Relaxed crystal structures

Hg(SH)Br (P63mc), relaxed in r2SCAN+rVV10:
{"group": "P6_3mc", "cell": {"a": 4.184, "c": 11.537}, "sites": [["Hg", "2b", "1/3", "2/3", 0], ["H", "2a", 0, 0, 0.2005], ["S", "2a", 0, 0, 0.0833], ["Br", "2b", "1/3", "2/3", 0.3444]]}

Zn(SH)Br (P63mc), relaxed in r2SCAN+rVV10:
{"group": "P6_3mc", "cell": {"a": 3.791, "c": 11.871}, "sites": [["Zn", "2b", "1/3", "2/3", 0], ["H", "2a", 0, 0, 0.198], ["S", "2a", 0, 0, 0.0842], ["Br", "2b", "1/3", "2/3", 0.3591]]}

Cd(SeH)Br (P63mc), relaxed in r2SCAN+rVV10:
{"group": "P6_3mc", "cell": {"a": 4.209, "c": 12.162}, "sites": [["Cd", "2b", "1/3", "2/3", 0], ["H", "2a", 0, 0, 0.217], ["Se", "2a", 0, 0, 0.0964], ["Br", "2b", "1/3", "2/3", 0.3642]]}

Hg(SH)Cl (P63mc), relaxed in r2SCAN+rVV10:
{"group": "P6_3mc", "cell": {"a": 4.173, "c": 10.777}, "sites": [["Hg", "2b", "1/3", "2/3", 0], ["H", "2a", 0, 0, 0.2068], ["S", "2a", 0, 0, 0.0814], ["Cl", "2b", "1/3", "2/3", 0.3425]]}

Cd(SH)Br (Pmn21), relaxed in r2SCAN+rVV10:
{"group": "Pmn2_1", "cell": {"a": 4.021, "b": 6.695, "c": 6.198}, "sites": [["Cd", "2a", 0, 0.2258, 0], ["H", "2a", 0, 0.7736, 0.1151], ["S", "2a", 0, 0.9154, 0.2708], ["Br", "2a", 0, 0.5885, 0.7524]]}
